Relaxed structures from a DFT study of these cases:
- the reaction In(NH3)* + NH3(g) → In(NH3)2* at a top In atom (originally bonded to 3 O and 3 F) on fluorinated bixbyite In2O3(111), with 3.4 F per nm²
- the reaction In(NH3)2* + 3 F* → In vacancy + InF3(NH3)2(g) at a top In atom (originally bonded to 3 O and 3 F) on fluorinated bixbyite In2O3(111), with 3.4 F per nm²
- the reaction In* + 3 F* → In vacancy + InF3(g) at a top In atom (originally bonded to 3 O and 3 F) on fluorinated bixbyite In2O3(111), with 3.4 F per nm²
- the reaction In* + 3 F* + 2 NH3(g) → In vacancy + InF3(NH3)2(g) at a top In atom (originally bonded to 3 O and 3 F) on fluorinated bixbyite In2O3(111), with 3.4 F per nm²
- a top In atom (originally bonded to 3 O and 3 F) carrying 1 NH3 on fluorinated bixbyite In2O3(111), with 3.4 F per nm²
- a top In atom (originally bonded to 3 O and 3 F) carrying 2 NH3 on fluorinated bixbyite In2O3(111), with 3.4 F per nm²

They can include metastable forms and reference structures, such as a clean host or a free molecule. Learned potentials proposed many of the starting structures, and made any amorphous part.

A slab (12 F, 6 H, 48 In, 2 N and 66 O atoms), relaxed in r2SCAN+rVV10 with the first 43 atoms held:
134
Lattice="14.3236 0 0 -7.1618 12.4046 0 0 0 27.5" pbc="T T F"
F 4.151 0.143 6.001
F 12.12 3.526 6
F 5.206 8.733 6
F -0.077 6.39 6.285
F 1.662 9.144 6.285
F -1.592 9.274 6.285
O 3.451 6.006 6.653
O -3.689 6.41 6.653
O 0.23 12.391 6.653
O 8.844 3.03 6.839
O 5.36 3.228 6.839
O 7.274 6.145 6.839
O 10.521 0.148 6.889
O 2.026 3.216 6.889
O 8.93 9.039 6.889
In -1.907 5.341 7.19
In 3.485 8.084 7.189
In -1.586 11.382 7.19
In 3.672 1.929 7.34
In 7.034 1.99 7.258
In 10.812 2.217 7.339
In 9.079 5.097 7.258
In 5.366 5.315 7.258
In 6.993 8.256 7.339
In -0.003 8.269 7.433
In 1.715 5.209 7.535
In -3.512 8.311 7.535
In 1.789 11.287 7.535
In 0.351 2.24 7.654
In -5.401 10.977 7.653
In 5.042 11.591 7.654
O 1.878 0.639 7.798
O 12.827 1.309 7.797
O 6.772 10.455 7.797
O -0.246 4.362 8.107
O 3.502 10.012 8.106
O -3.265 10.432 8.107
O 5.278 0.785 8.201
O 11.001 4.179 8.202
O 5.2 7.438 8.201
O -1.668 7.31 8.318
O 1.661 7.307 8.317
O -0.001 10.191 8.318
O 7.273 2.244 9.338
O 5.431 4.954 9.329
O 8.722 5.228 9.332
O 10.509 1.876 9.514
O 3.487 2.357 9.523
O 7.447 8.207 9.515
O 1.934 4.858 9.725
O -3.907 8.284 9.703
O 1.958 11.659 9.711
O -5.541 11.132 9.811
O 5.27 11.655 9.816
O 0.341 1.984 9.885
In 2.1 0.827 9.972
In 12.473 1.363 10.146
In 5.365 1.277 10.24
In 10.489 4.066 10.212
In 5.569 7.083 10.207
In 6.885 10.162 10.176
In 0.021 4.116 10.341
In 7.153 4.157 10.349
In -3.571 10.319 10.345
In 3.584 10.362 10.321
In 8.725 1.218 10.462
In 3.818 4.237 10.504
In 1.786 6.925 10.484
In 8.892 7.005 10.496
In -2.059 7.374 10.474
In 0.283 10.481 10.465
O -0.279 6.206 10.81
O 1.913 9.025 10.781
O -1.577 9.507 10.763
O -1.893 3.439 10.91
O 5.15 9.042 10.92
O 3.722 0.039 11.087
O 6.777 0.007 11.128
O 10.825 5.94 11.139
O 3.767 6.428 11.12
O 5.561 3.074 11.35
O 8.862 3.334 11.377
O 6.99 6.048 11.389
H 0.934 1.373 12.148
O 12.309 1.052 12.214
O 7.268 10.325 12.235
H -6.453 12.038 12.177
H 13.738 0.701 12.367
O 9.021 0.823 12.451
O 3.313 4.177 12.542
O 9.022 7.512 12.499
O -3.759 10.102 12.478
O 3.645 10.693 12.53
N 0.477 0.568 12.56
O 0.274 3.798 12.688
O 1.505 6.961 12.841
O -1.827 7.576 12.807
O 0.409 10.195 12.795
In -0.345 5.99 12.985
In 2.16 9.104 12.962
In -1.69 9.621 12.967
In 5.465 9.484 13.093
In 12.451 3.024 13.159
In 3.601 6.152 13.333
In 10.631 6.352 13.34
In -3.628 12.135 13.35
In 0.14 12.386 13.331
In 10.766 0.224 13.428
In 5.225 3.177 13.411
In 8.845 2.99 13.47
In 7.291 6.346 13.479
In 8.771 9.352 13.506
O 3.603 1.789 13.69
O -2.044 5.04 13.743
O 3.856 8.196 13.745
In 1.982 3.2 13.792
O 6.969 2.095 13.885
O 8.929 5.073 13.886
O 5.499 5.237 13.88
O -1.708 11.514 13.882
O 10.683 2.28 14.084
O 6.931 8.32 14.119
F 5.59 11.425 14.42
O -5.239 11.278 14.484
In 0.304 0.145 14.714
F -1.03 1.796 14.732
F -4.056 8.063 14.667
F 1.924 11.897 14.654
F 2.381 4.976 14.858
F 1.426 1.911 15.337
N 7.01 12.333 16.893
H 6.007 12.398 17.031
H 7.34 11.463 17.297
H 0.291 0.704 17.375

A slab (12 F, 6 H, 48 In, 2 N and 66 O atoms), relaxed in r2SCAN+rVV10 with the first 43 atoms held:
134
Lattice="14.3236 0 0 -7.1618 12.4046 0 0 0 27.5" pbc="T T F"
F 4.151 0.143 6.001
F 12.12 3.526 6
F 5.206 8.733 6
F -0.077 6.39 6.285
F 1.662 9.144 6.285
F -1.592 9.274 6.285
O 3.451 6.006 6.653
O -3.689 6.41 6.653
O 0.23 12.391 6.653
O 8.844 3.03 6.839
O 5.36 3.228 6.839
O 7.274 6.145 6.839
O 10.521 0.148 6.889
O 2.026 3.216 6.889
O 8.93 9.039 6.889
In -1.907 5.341 7.19
In 3.485 8.084 7.189
In -1.586 11.382 7.19
In 3.672 1.929 7.34
In 7.034 1.99 7.258
In 10.812 2.217 7.339
In 9.079 5.097 7.258
In 5.366 5.315 7.258
In 6.993 8.256 7.339
In -0.003 8.269 7.433
In 1.715 5.209 7.535
In -3.512 8.311 7.535
In 1.789 11.287 7.535
In 0.351 2.24 7.654
In -5.401 10.977 7.653
In 5.042 11.591 7.654
O 1.878 0.639 7.798
O 12.827 1.309 7.797
O 6.772 10.455 7.797
O -0.246 4.362 8.107
O 3.502 10.012 8.106
O -3.265 10.432 8.107
O 5.278 0.785 8.201
O 11.001 4.179 8.202
O 5.2 7.438 8.201
O -1.668 7.31 8.318
O 1.661 7.307 8.317
O -0.001 10.191 8.318
O 7.315 2.266 9.311
O 5.465 4.958 9.323
O 8.722 5.227 9.322
O 7.447 8.187 9.521
O 10.57 1.831 9.552
O 3.464 2.332 9.555
O 1.945 4.864 9.7
O -3.924 8.289 9.711
O 1.975 11.647 9.705
O -5.543 11.123 9.822
O 5.216 11.656 9.844
O 0.287 2.012 9.852
In 6.837 10.136 9.974
In 2.04 0.874 10.232
In 5.377 1.293 10.219
In 12.555 1.337 10.204
In 10.493 4.028 10.203
In 5.576 7.069 10.211
In 7.174 4.141 10.348
In -0.006 4.155 10.338
In -3.535 10.334 10.341
In 3.841 4.226 10.445
In 3.524 10.302 10.361
In 8.739 1.212 10.451
In 1.785 6.902 10.46
In 8.92 6.985 10.511
In -2.083 7.395 10.471
In 0.271 10.52 10.46
O -0.332 6.244 10.777
O 1.871 8.992 10.826
O -1.566 9.528 10.779
O 12.387 3.337 10.979
O 5.205 9.057 11.008
O -3.318 12.39 11.018
O 6.861 0.109 11.094
O 10.794 5.896 11.127
O 3.805 6.427 11.123
O 5.616 3.064 11.367
O 8.88 3.333 11.376
O 7.043 6.06 11.362
H -6.31 11.448 11.949
N 7.122 10.958 11.972
H 6.345 11.636 12.042
O 1.555 0.977 12.449
O 3.382 4.071 12.45
O 9.124 0.872 12.456
O 0.268 3.973 12.499
O -3.761 10.106 12.507
O 12.806 0.885 12.568
O 9.046 7.503 12.569
O 3.545 10.638 12.551
O 1.55 6.807 12.66
O -2.016 7.591 12.698
H 7.115 10.249 12.703
O 0.423 10.396 12.67
In -0.375 6.158 13.02
In -1.607 9.625 13.027
In -1.665 3.093 13.136
In 1.83 8.944 13.083
In 5.047 9.273 13.209
In -3.711 12.259 13.239
In 7.299 0.058 13.303
In 3.489 6.017 13.316
In 10.654 6.264 13.323
In 10.823 0.185 13.43
In 1.928 2.965 13.405
In 5.247 3.175 13.447
In 7.291 6.348 13.42
In 8.961 2.961 13.452
In -5.271 9.25 13.725
O -1.984 5.071 13.804
O 6.908 8.525 13.755
O -1.758 11.587 13.796
In 0.113 0.225 13.944
O 7.054 2.142 13.885
O 8.934 5.053 13.88
O 5.491 5.294 13.852
O 3.559 8.071 13.924
O 3.684 1.845 14.009
O 10.902 2.277 14.003
F 0.021 8.315 14.224
F 5.496 11.216 14.334
O -5.465 11.267 14.307
F 0.105 2.304 14.573
F 2.262 4.741 14.664
F 1.993 12.017 14.686
F -4.081 7.948 14.86
N 14.161 0.147 16.204
H 13.189 0.118 16.491
H 7.449 11.689 16.493
H 0.289 0.927 16.668

A slab (12 F, 6 H, 48 In, 2 N and 66 O atoms), relaxed in r2SCAN+rVV10 with the first 43 atoms held:
134
Lattice="14.3236 0 0 -7.1618 12.4046 0 0 0 27.5" pbc="T T F"
F 4.151 0.143 6.001
F 12.12 3.526 6
F 5.206 8.733 6
F -0.077 6.39 6.285
F 1.662 9.144 6.285
F -1.592 9.274 6.285
O 3.451 6.006 6.653
O -3.689 6.41 6.653
O 0.23 12.391 6.653
O 8.844 3.03 6.839
O 5.36 3.228 6.839
O 7.274 6.145 6.839
O 10.521 0.148 6.889
O 2.026 3.216 6.889
O 8.93 9.039 6.889
In -1.907 5.341 7.19
In 3.485 8.084 7.189
In -1.586 11.382 7.19
In 3.672 1.929 7.34
In 7.034 1.99 7.258
In 10.812 2.217 7.339
In 9.079 5.097 7.258
In 5.366 5.315 7.258
In 6.993 8.256 7.339
In -0.003 8.269 7.433
In 1.715 5.209 7.535
In -3.512 8.311 7.535
In 1.789 11.287 7.535
In 0.351 2.24 7.654
In -5.401 10.977 7.653
In 5.042 11.591 7.654
O 1.878 0.639 7.798
O 12.827 1.309 7.797
O 6.772 10.455 7.797
O -0.246 4.362 8.107
O 3.502 10.012 8.106
O -3.265 10.432 8.107
O 5.278 0.785 8.201
O 11.001 4.179 8.202
O 5.2 7.438 8.201
O -1.668 7.31 8.318
O 1.661 7.307 8.317
O -0.001 10.191 8.318
O 7.318 2.247 9.329
O 5.447 4.933 9.329
O 8.708 5.189 9.323
O 10.566 1.842 9.545
O 3.482 2.333 9.545
O 7.445 8.217 9.542
O 1.944 4.882 9.701
O -3.914 8.296 9.72
O 1.967 11.642 9.714
O 0.285 2.022 9.837
O 5.263 11.638 9.844
O -5.561 11.145 9.851
In 2.033 0.884 10.214
In 5.436 1.299 10.191
In 12.549 1.325 10.242
In 10.5 4.037 10.199
In 5.565 7.043 10.195
In 6.885 10.195 10.207
In 0.009 4.148 10.293
In -3.6 10.337 10.309
In 3.574 10.341 10.311
In 7.154 4.125 10.379
In 8.896 6.959 10.421
In 8.77 1.208 10.455
In 3.821 4.208 10.465
In 1.793 6.932 10.469
In -2.058 7.4 10.469
In 0.261 10.491 10.478
O -0.285 6.276 10.782
O 1.891 9.038 10.797
O -1.638 9.551 10.816
O -1.914 3.43 10.895
O 5.147 9.009 10.882
O -3.223 12.352 10.882
O 6.885 0.053 11.133
O 10.865 5.921 11.105
O 3.762 6.423 11.131
O 5.605 3.026 11.402
O 8.889 3.345 11.39
O 6.977 6.014 11.392
O 1.817 1.084 12.348
O 12.532 1.037 12.368
O 9.046 7.377 12.421
O 7.152 10.295 12.35
O 9.125 0.88 12.462
O 0.276 3.961 12.469
O 3.367 4.092 12.473
O -3.96 10.314 12.636
O 3.682 10.635 12.555
O 1.492 6.988 12.831
O -1.882 7.634 12.837
O 0.369 10.203 12.831
In 3.632 0.099 13
In -1.716 3.065 13.032
In -0.339 6.033 12.96
In 2.119 9.096 12.98
In 5.388 9.256 13.022
In -1.789 9.703 12.992
In 7.349 0.016 13.327
In 3.5 6.046 13.327
In 10.664 6.303 13.304
In 8.708 9.163 13.315
In 10.839 0.208 13.39
In 1.915 2.961 13.419
In 8.942 2.959 13.466
In 5.257 3.182 13.494
In 7.285 6.208 13.48
H 1.015 0.318 13.607
H 7.295 11.393 13.701
O -1.76 11.649 13.745
O -2.003 5.042 13.755
O 3.794 8.106 13.761
O 7.057 2.116 13.902
O 8.98 5.036 13.92
O 5.46 5.232 13.921
O 3.71 1.896 14.122
O 10.849 2.329 14.125
O 6.932 8.198 14.062
N -6.582 12.093 14.332
F 2.172 4.786 14.635
F -4.174 8.106 14.608
F 1.882 11.954 14.634
F -0.042 2.456 14.653
H -5.863 11.66 14.908
F 4.89 11.878 15.012
In 13.586 0.727 15.693
H 11.415 2.282 15.669
N 12.044 2.055 16.495
H 12.435 2.914 16.866
H 11.501 1.611 17.228
F 0.207 0.222 17.333

A slab (12 F, 6 H, 48 In, 2 N and 66 O atoms), relaxed in r2SCAN+rVV10 with the first 43 atoms held:
134
Lattice="14.3236 0 0 -7.1618 12.4046 0 0 0 27.5" pbc="T T F"
F 4.151 0.143 6.001
F 12.12 3.526 6
F 5.206 8.733 6
F -0.077 6.39 6.285
F 1.662 9.144 6.285
F -1.592 9.274 6.285
O 3.451 6.006 6.653
O -3.689 6.41 6.653
O 0.23 12.391 6.653
O 8.844 3.03 6.839
O 5.36 3.228 6.839
O 7.274 6.145 6.839
O 10.521 0.148 6.889
O 2.026 3.216 6.889
O 8.93 9.039 6.889
In -1.907 5.341 7.19
In 3.485 8.084 7.189
In -1.586 11.382 7.19
In 3.672 1.929 7.34
In 7.034 1.99 7.258
In 10.812 2.217 7.339
In 9.079 5.097 7.258
In 5.366 5.315 7.258
In 6.993 8.256 7.339
In -0.003 8.269 7.433
In 1.715 5.209 7.535
In -3.512 8.311 7.535
In 1.789 11.287 7.535
In 0.351 2.24 7.654
In -5.401 10.977 7.653
In 5.042 11.591 7.654
O 1.878 0.639 7.798
O 12.827 1.309 7.797
O 6.772 10.455 7.797
O -0.246 4.362 8.107
O 3.502 10.012 8.106
O -3.265 10.432 8.107
O 5.278 0.785 8.201
O 11.001 4.179 8.202
O 5.2 7.438 8.201
O -1.668 7.31 8.318
O 1.661 7.307 8.317
O -0.001 10.191 8.318
O 7.308 2.246 9.341
O 5.423 4.929 9.348
O 8.712 5.203 9.337
O 10.524 1.863 9.511
O 3.523 2.354 9.529
O 7.441 8.149 9.494
O 1.948 4.876 9.723
O -3.929 8.29 9.721
O 1.968 11.656 9.721
O -5.573 11.163 9.848
O 5.28 11.642 9.84
O 0.301 2.015 9.854
In 6.871 10.121 10.077
In 2.098 0.909 10.17
In 5.432 1.282 10.203
In 12.508 1.384 10.158
In 10.505 4.049 10.217
In 5.548 7.009 10.194
In -0.017 4.171 10.292
In -3.605 10.324 10.305
In 3.578 10.377 10.328
In 7.16 4.137 10.372
In 8.766 1.22 10.489
In 3.801 4.186 10.546
In 1.799 6.938 10.478
In 8.887 6.968 10.478
In -2.068 7.405 10.467
In 0.269 10.492 10.473
O -0.277 6.322 10.767
O 1.909 9.048 10.81
O 5.086 8.978 10.839
O -1.616 9.542 10.798
O -1.91 3.454 10.91
O -3.219 12.317 10.892
O 6.879 0.049 11.138
O 10.848 5.938 11.124
O 3.754 6.361 11.185
O 5.599 3.04 11.401
O 8.884 3.345 11.409
O 6.965 6.028 11.435
O 7.276 9.809 12.117
O 12.249 1.114 12.223
O 2.178 1.361 12.298
H 13.474 0.275 12.432
O 0.259 4.07 12.434
H 0.852 0.461 12.465
O 9.086 0.857 12.498
O 9.04 7.344 12.507
H 7.341 11.273 12.458
O 3.416 4.02 12.64
O -3.909 10.221 12.568
O 3.744 10.641 12.609
O -1.893 7.639 12.838
O 0.381 10.212 12.841
N 7.226 12.261 12.763
O 1.5 7.014 12.853
In -0.36 6.081 12.951
In 2.151 9.116 12.987
In 5.429 9.188 12.984
In -1.754 9.699 12.968
In -3.615 12.373 13.075
In -1.692 3.029 13.187
In 7.322 0.023 13.333
In 10.673 6.262 13.341
In 3.49 6.054 13.374
In 8.811 9.152 13.422
In 10.786 0.233 13.511
In 8.978 2.966 13.503
In 1.752 3.076 13.501
In 5.364 3.286 13.469
In 7.319 6.282 13.533
O -1.992 5.054 13.774
O 3.828 8.103 13.777
O -1.782 11.651 13.75
O 7.055 2.141 13.919
O 8.963 5.036 13.968
O 5.488 5.312 13.974
O 10.837 2.317 14.167
F 3.966 1.861 14.271
O 6.988 8.302 14.266
O 0.06 2.279 14.538
F 2.164 4.863 14.713
F -4.11 8.083 14.689
F -5.056 11.864 14.674
F 1.863 11.902 14.671
In 0.05 0.276 14.809
F 5.162 12.021 14.908
H 7.063 10.231 15.966
N 7.237 11.134 16.418
H -6.195 11.067 16.898
H 6.492 11.266 17.095

A slab (12 F, 6 H, 48 In, 2 N and 66 O atoms), relaxed in r2SCAN+rVV10 with the first 43 atoms held:
134
Lattice="14.3236 0 0 -7.1618 12.4046 0 0 0 27.5" pbc="T T F"
F 4.151 0.143 6.001
F 12.12 3.526 6
F 5.206 8.733 6
F -0.077 6.39 6.285
F 1.662 9.144 6.285
F -1.592 9.274 6.285
O 3.451 6.006 6.653
O -3.689 6.41 6.653
O 0.23 12.391 6.653
O 8.844 3.03 6.839
O 5.36 3.228 6.839
O 7.274 6.145 6.839
O 10.521 0.148 6.889
O 2.026 3.216 6.889
O 8.93 9.039 6.889
In -1.907 5.341 7.19
In 3.485 8.084 7.189
In -1.586 11.382 7.19
In 3.672 1.929 7.34
In 7.034 1.99 7.258
In 10.812 2.217 7.339
In 9.079 5.097 7.258
In 5.366 5.315 7.258
In 6.993 8.256 7.339
In -0.003 8.269 7.433
In 1.715 5.209 7.535
In -3.512 8.311 7.535
In 1.789 11.287 7.535
In 0.351 2.24 7.654
In -5.401 10.977 7.653
In 5.042 11.591 7.654
O 1.878 0.639 7.798
O 12.827 1.309 7.797
O 6.772 10.455 7.797
O -0.246 4.362 8.107
O 3.502 10.012 8.106
O -3.265 10.432 8.107
O 5.278 0.785 8.201
O 11.001 4.179 8.202
O 5.2 7.438 8.201
O -1.668 7.31 8.318
O 1.661 7.307 8.317
O -0.001 10.191 8.318
O 7.3 2.241 9.364
O 5.452 4.961 9.362
O 8.715 5.201 9.351
O 10.535 1.829 9.563
O 3.487 2.36 9.565
O 7.465 8.211 9.564
O 1.96 4.884 9.713
O -3.911 8.266 9.718
O 1.93 11.651 9.719
O 0.309 2.041 9.805
O -5.539 11.113 9.814
O 5.229 11.654 9.807
In 2.048 0.841 10.152
In 5.393 1.322 10.202
In 12.572 1.354 10.183
In 10.483 3.983 10.196
In 5.62 7.09 10.201
In 6.857 10.216 10.163
In -0.008 4.149 10.278
In -3.553 10.324 10.29
In 3.557 10.329 10.285
In 7.162 4.139 10.384
In 1.787 6.925 10.446
In 3.803 4.225 10.541
In 8.915 6.991 10.539
In -2.06 7.392 10.461
In 0.252 10.49 10.475
In 8.763 1.185 10.552
O -0.27 6.288 10.761
O 1.858 9.003 10.779
O -1.589 9.51 10.801
O -1.914 3.449 10.914
O 5.127 9.026 10.913
O -3.21 12.338 10.91
O 6.864 0.092 11.142
O 10.803 5.891 11.069
O 3.792 6.416 11.092
O 5.527 3.101 11.419
O 8.867 3.263 11.43
O 7.071 6.069 11.43
O 1.764 0.978 12.22
O 12.661 1.039 12.242
O 7.101 10.449 12.219
O 0.352 4.003 12.408
O 3.507 10.714 12.417
O -3.848 10.134 12.453
O 9.1 0.754 12.668
O 3.262 4.216 12.719
O 9.197 7.492 12.691
O -1.928 7.518 12.76
O 0.319 10.241 12.793
In -0.324 6.028 12.924
O 1.54 6.966 12.903
In 2.078 9.126 12.942
In -1.778 9.605 13.017
In -1.564 2.968 13.128
In 5.37 9.571 13.113
In -3.801 12.307 13.054
In 10.723 6.071 13.186
In 3.692 6.255 13.208
In 8.592 9.469 13.225
In 7.193 0.061 13.264
In 11.077 0.234 13.287
In 1.827 2.735 13.28
In 8.983 2.89 13.521
In 5.186 3.241 13.489
In 7.359 6.339 13.516
O 3.81 8.258 13.744
O -1.925 4.967 13.758
O -1.908 11.669 13.832
O 6.991 2.176 13.933
O 8.988 5.001 13.905
O 5.514 5.314 13.907
O 10.92 2.259 14.032
O 6.932 8.337 14.007
O 3.666 1.851 14.081
F 0.123 2.464 14.501
F -5.132 11.14 14.479
F 5.02 11.262 14.47
F -1.636 9.319 15.132
F 0.466 11.826 15.243
H 4.586 1.447 15.74
H 6.221 1.568 15.81
H -4.34 10.97 16.043
In -1.492 11.306 15.964
N 5.415 1.128 16.264
N -3.589 10.876 16.736
H -3.541 9.91 17.044
H 5.373 1.426 17.231
H -3.812 11.433 17.553
F -0.881 10.841 17.784

A slab (12 F, 6 H, 48 In, 2 N and 66 O atoms), relaxed in r2SCAN+rVV10 with the first 43 atoms held:
134
Lattice="14.3236 0 0 -7.1618 12.4046 0 0 0 27.5" pbc="T T F"
F 4.151 0.143 6.001
F 12.12 3.526 6
F 5.206 8.733 6
F -0.077 6.39 6.285
F 1.662 9.144 6.285
F -1.592 9.274 6.285
O 3.451 6.006 6.653
O -3.689 6.41 6.653
O 0.23 12.391 6.653
O 8.844 3.03 6.839
O 5.36 3.228 6.839
O 7.274 6.145 6.839
O 10.521 0.148 6.889
O 2.026 3.216 6.889
O 8.93 9.039 6.889
In -1.907 5.341 7.19
In 3.485 8.084 7.189
In -1.586 11.382 7.19
In 3.672 1.929 7.34
In 7.034 1.99 7.258
In 10.812 2.217 7.339
In 9.079 5.097 7.258
In 5.366 5.315 7.258
In 6.993 8.256 7.339
In -0.003 8.269 7.433
In 1.715 5.209 7.535
In -3.512 8.311 7.535
In 1.789 11.287 7.535
In 0.351 2.24 7.654
In -5.401 10.977 7.653
In 5.042 11.591 7.654
O 1.878 0.639 7.798
O 12.827 1.309 7.797
O 6.772 10.455 7.797
O -0.246 4.362 8.107
O 3.502 10.012 8.106
O -3.265 10.432 8.107
O 5.278 0.785 8.201
O 11.001 4.179 8.202
O 5.2 7.438 8.201
O -1.668 7.31 8.318
O 1.661 7.307 8.317
O -0.001 10.191 8.318
O 8.715 5.18 9.35
O 7.31 2.228 9.362
O 5.448 4.956 9.353
O 10.538 1.817 9.572
O 3.493 2.37 9.551
O 7.466 8.209 9.57
O 1.955 4.89 9.712
O -3.917 8.261 9.718
O 1.943 11.648 9.726
O 0.305 2.051 9.798
O -5.557 11.125 9.814
O 5.258 11.642 9.823
In 2.044 0.861 10.115
In 5.405 1.311 10.2
In 12.578 1.347 10.182
In 10.485 3.969 10.198
In 5.626 7.091 10.2
In 6.892 10.209 10.246
In -0.014 4.157 10.272
In -3.597 10.311 10.302
In 3.575 10.326 10.289
In 7.159 4.119 10.373
In 1.783 6.932 10.444
In 3.803 4.233 10.526
In 8.907 6.965 10.522
In -2.07 7.383 10.452
In 0.252 10.506 10.479
In 8.766 1.172 10.573
O -0.273 6.296 10.754
O 1.853 9.014 10.782
O -1.603 9.523 10.793
O -3.235 12.34 10.85
O -1.912 3.436 10.917
O 5.156 9.033 10.939
O 10.822 5.871 11.06
O 3.791 6.441 11.082
O 6.885 0.101 11.162
O 5.525 3.089 11.406
O 8.872 3.234 11.437
O 7.04 6.021 11.419
O 1.74 1.037 12.188
O 12.695 1.034 12.246
O 7.204 10.37 12.333
O 0.337 4.022 12.403
O 3.536 10.703 12.423
O -3.926 10.176 12.489
O 9.16 7.399 12.616
O 9.111 0.718 12.727
O 3.257 4.244 12.678
O -1.944 7.526 12.749
O 0.331 10.257 12.84
In -0.336 6.042 12.915
O 1.53 6.971 12.897
In 2.082 9.128 12.939
In -1.808 9.607 12.966
In -3.839 12.357 12.961
In -1.558 2.976 13.123
In 5.397 9.529 13.139
In 10.71 6.075 13.192
In 3.697 6.262 13.198
In 7.207 0.054 13.332
In 11.117 0.217 13.283
In 1.833 2.786 13.264
In 8.643 9.286 13.394
In 8.999 2.87 13.531
In 5.218 3.246 13.472
In 7.351 6.265 13.507
O -1.919 11.718 13.586
O -1.93 4.978 13.764
O 3.79 8.254 13.768
O 7.005 2.166 13.935
O 8.995 4.964 13.921
O 5.493 5.289 13.929
O 10.945 2.242 14.037
O 6.853 8.215 14.005
O 3.682 1.914 14.05
F 0.148 2.501 14.51
F 5.032 11.241 14.493
F -4.242 11.698 14.98
F -4.633 8.89 15.126
F -1.621 9.427 15.09
F -0.092 11.904 15.499
H 4.256 1.493 15.557
In -2.178 11.407 15.647
N 4.807 1.082 16.368
H 5.734 1.501 16.373
H -3.879 9.632 16.388
N -3.293 10.152 17.086
H 4.334 1.291 17.238
H -2.739 9.473 17.594
H -3.918 10.621 17.732

A slab (12 F, 6 H, 48 In, 2 N and 66 O atoms), relaxed in r2SCAN+rVV10 with the first 43 atoms held:
134
Lattice="14.3236 0 0 -7.1618 12.4046 0 0 0 27.5" pbc="T T F"
F 4.151 0.143 6.001
F 12.12 3.526 6
F 5.206 8.733 6
F -0.077 6.39 6.285
F 1.662 9.144 6.285
F -1.592 9.274 6.285
O 3.451 6.006 6.653
O -3.689 6.41 6.653
O 0.23 12.391 6.653
O 8.844 3.03 6.839
O 5.36 3.228 6.839
O 7.274 6.145 6.839
O 10.521 0.148 6.889
O 2.026 3.216 6.889
O 8.93 9.039 6.889
In -1.907 5.341 7.19
In 3.485 8.084 7.189
In -1.586 11.382 7.19
In 3.672 1.929 7.34
In 7.034 1.99 7.258
In 10.812 2.217 7.339
In 9.079 5.097 7.258
In 5.366 5.315 7.258
In 6.993 8.256 7.339
In -0.003 8.269 7.433
In 1.715 5.209 7.535
In -3.512 8.311 7.535
In 1.789 11.287 7.535
In 0.351 2.24 7.654
In -5.401 10.977 7.653
In 5.042 11.591 7.654
O 1.878 0.639 7.798
O 12.827 1.309 7.797
O 6.772 10.455 7.797
O -0.246 4.362 8.107
O 3.502 10.012 8.106
O -3.265 10.432 8.107
O 5.278 0.785 8.201
O 11.001 4.179 8.202
O 5.2 7.438 8.201
O -1.668 7.31 8.318
O 1.661 7.307 8.317
O -0.001 10.191 8.318
O 8.711 5.204 9.349
O 7.302 2.229 9.37
O 5.46 4.967 9.363
O 10.53 1.825 9.561
O 3.492 2.361 9.563
O 7.469 8.218 9.571
O 1.966 4.883 9.711
O -3.912 8.254 9.71
O 1.921 11.649 9.723
O 0.304 2.037 9.806
O -5.546 11.119 9.808
O 5.237 11.648 9.813
In 2.047 0.846 10.128
In 5.417 1.321 10.204
In 12.561 1.349 10.195
In 10.479 3.977 10.197
In 5.627 7.099 10.203
In 6.869 10.22 10.194
In -0.01 4.145 10.268
In -3.567 10.312 10.264
In 3.559 10.333 10.294
In 7.165 4.142 10.389
In 1.792 6.929 10.443
In 3.81 4.228 10.537
In 8.916 6.987 10.546
In -2.059 7.375 10.452
In 0.242 10.498 10.487
In 8.76 1.18 10.568
O -0.257 6.281 10.746
O 1.85 9.01 10.79
O -1.603 9.51 10.785
O -1.916 3.444 10.917
O 5.144 9.039 10.934
O -3.201 12.335 10.864
O 10.801 5.883 11.071
O 3.796 6.427 11.089
O 6.847 0.072 11.206
O 5.525 3.107 11.413
O 8.865 3.274 11.43
O 7.074 6.077 11.44
O 1.765 0.959 12.204
O 12.632 1.026 12.255
O 7.15 10.441 12.267
O 0.351 3.994 12.391
O -3.887 10.159 12.406
O 3.505 10.707 12.427
O 9.101 0.764 12.639
O 3.27 4.221 12.716
O -1.905 7.493 12.717
O 9.218 7.489 12.698
O 0.279 10.188 12.848
In -0.311 6.013 12.906
O 1.548 6.963 12.916
In 2.083 9.131 12.952
In -1.816 9.579 12.979
In -3.747 12.327 12.964
In -1.577 2.957 13.131
In 5.39 9.575 13.135
In 1.829 2.736 13.238
In 10.735 6.065 13.196
In 3.703 6.257 13.205
In 11.038 0.229 13.32
In 8.639 9.449 13.283
In 7.209 0.028 13.366
In 8.973 2.874 13.523
In 5.218 3.242 13.491
In 7.378 6.338 13.529
O -1.908 4.962 13.763
O 3.823 8.257 13.751
O 6.986 2.161 13.902
O 8.997 4.993 13.903
O 5.524 5.319 13.904
O -1.937 11.606 13.897
O 3.677 1.849 14.022
O 6.961 8.339 14.038
O 10.913 2.262 14.052
F 0.146 2.469 14.487
F 5.017 11.257 14.48
F -4.683 11.087 14.688
F -2.455 9.101 14.972
F 1.053 11.917 15.094
H 3.852 1.281 15.603
In -2.735 11.01 15.863
H 0.074 11.16 16.194
N 4.052 0.723 16.468
H -0.529 9.716 16.777
N -0.684 10.718 16.752
H 4.823 1.157 16.963
H 3.245 0.72 17.084
F -3.625 10.366 17.507
H -0.629 11.044 17.711

A molecule (3 F, 6 H, 1 In and 2 N atoms), relaxed in r2SCAN+rVV10:
12
pbc="F F F"
In 0 0.001 0.001
F 0.775 -1.201 -1.376
F -1.953 -0.03 0.359
F 1.174 1.235 1.022
N -0.312 1.614 -1.586
H -1.297 1.842 -1.658
H 0.017 1.282 -2.484
H 0.203 2.449 -1.332
N 0.313 -1.615 1.585
H -0.578 -1.873 1.992
H 0.925 -1.27 2.316
H 0.733 -2.434 1.162
